Relaxed crystal structures

Pt6Cu5Ge (Cmmm), relaxed in r2SCAN:
{"group": "Cmmm", "cell": {"a": 3.977, "b": 11.919, "c": 6.9}, "sites": [["Pt", "4k", 0, 0, 0.2615], ["Pt", "8n", 0, 0.3345, 0.2484], ["Cu", "2b", 0.5, 0, 0], ["Cu", "4i", 0, 0.165, 0], ["Cu", "4j", 0, 0.1755, 0.5], ["Ge", "2c", 0.5, 0, 0.5]]}

YCu6Ge2 (P4/mmm), relaxed in r2SCAN:
{"group": "P4/mmm", "cell": {"a": 4.033, "c": 7.989}, "sites": [["Y", "1a", 0, 0, 0], ["Cu", "1b", 0, 0, 0.5], ["Cu", "1d", 0.5, 0.5, 0.5], ["Cu", "4i", 0, 0.5, 0.3176], ["Ge", "2h", 0.5, 0.5, 0.1548]]}

CaCu6Ge2 (Cmcm), relaxed in r2SCAN:
{"group": "Cmcm", "cell": {"a": 3.927, "b": 12.21, "c": 11.651}, "sites": [["Ca", "4c", 0, 0.1805, 0.25], ["Cu", "4a", 0, 0, 0], ["Cu", "8f", 0, 0.4351, 0.1432], ["Cu", "8f", 0, 0.8094, 0.0563], ["Cu", "4c", 0, 0.8892, 0.25], ["Ge", "8f", 0, 0.6169, 0.0581]]}
